Relaxed structures: Fm-3m Ag(111) on R-3m LiCoO2(0001)

2 cells of Ag(111) on 2 of LiCoO2(0001), with [10-1] along [11-20]; the film is strained by −2.9% and −2.9% in the plane and +2.5% along its normal. The learned potential PET-MAD placed the film on the substrate, for up to three pairs of terminations. DFT then relaxed up to 6 Å on each side of the interface, with the rest of the substrate held and the rest of the film rigid, and the same atoms of each slab alone.

The interface (10 Ag, 8 Co, 8 Li and 16 O atoms), relaxed in r2SCAN+rVV10:
42
Lattice="-1.4015 2.4275 0 -4.2046 -2.4275 0 0 0 43.2" pbc="T T F"
Li -4.248 0.784 6.681
O -5.594 0.006 7.624
O -2.821 -0.012 7.562
Co -4.212 -0.814 8.628
Co -2.795 1.622 8.579
O -4.19 0.817 9.627
O -1.417 0.8 9.611
Li -5.602 0.001 10.925
Li -2.801 -0.002 10.917
O -4.205 -0.809 12.229
O -1.401 -0.809 12.229
Co -2.803 -1.618 13.25
Co -1.401 0.809 13.25
O -2.803 0 14.271
O 0 0 14.271
Li -4.205 -0.809 15.56
Li -1.401 -0.809 15.56
O -2.803 -1.618 16.849
O -1.401 0.809 16.849
Co -2.803 0 17.87
Co 0 0 17.87
O -4.205 -0.809 18.891
O -1.401 -0.809 18.891
Li -2.8 -1.616 20.2
Li -1.403 0.808 20.19
O -4.191 -2.419 21.493
O -2.81 -0.004 21.479
Co -4.21 -0.812 22.527
Co -1.39 -0.802 22.496
O -2.78 -1.604 23.519
O -1.413 0.803 23.489
Li -2.795 0.005 24.519
Ag -1.096 0.987 26.713
Ag -2.497 -1.44 26.909
Ag -3.958 -2.285 29.209
Ag -2.542 0.151 29.267
Ag -3.999 -0.69 31.64
Ag -1.196 -0.69 31.64
Ag -3.997 0.927 34.043
Ag -1.194 0.927 34.043
Ag -3.998 -2.307 36.471
Ag -2.597 0.121 36.471

The slab of R-3m LiCoO2(0001) alone (8 Co, 8 Li and 16 O atoms), relaxed in r2SCAN+rVV10:
32
Lattice="-1.4015 2.4275 0 -4.2046 -2.4275 0 0 0 32" pbc="T T F"
Li -4.248 0.784 7.119
O -2.821 -0.012 8
O -5.594 0.006 8.061
Co -2.795 1.622 9.017
Co -4.212 -0.814 9.065
O -1.417 0.8 10.049
O -4.19 0.817 10.064
Li -5.602 0.001 11.362
Li -2.801 -0.002 11.355
O -4.205 -0.809 12.667
O -1.401 -0.809 12.667
Co -2.803 -1.618 13.688
Co -1.401 0.809 13.688
O -2.803 0 14.709
O 0 0 14.709
Li -4.205 -0.809 15.998
Li -1.401 -0.809 15.998
O -2.803 -1.618 17.287
O -1.401 0.809 17.287
Co -2.803 0 18.308
Co 0 0 18.308
O -4.205 -0.809 19.329
O -1.401 -0.809 19.329
Li -2.8 -1.616 20.631
Li -1.405 0.808 20.619
O -4.191 -2.419 21.932
O -2.814 -0.005 21.916
Co -1.391 -0.802 22.925
Co -4.213 -0.813 22.962
O -1.413 0.803 23.932
O -2.782 -1.605 23.982
Li -2.782 0.012 24.872

The strained slab of Fm-3m Ag(111) alone (10 Ag atoms), relaxed in r2SCAN+rVV10:
10
Lattice="-1.4015 2.4275 0 -4.2046 -2.4275 0 0 0 23.04" pbc="T T F"
Ag -3.912 0.973 6.719
Ag -1.109 0.973 6.719
Ag -5.322 0.158 9.119
Ag -2.519 0.158 9.119
Ag -3.938 -0.662 11.52
Ag -2.537 1.766 11.52
Ag -3.936 0.956 13.922
Ag -1.133 0.956 13.922
Ag -5.338 0.15 16.351
Ag -2.535 0.15 16.351
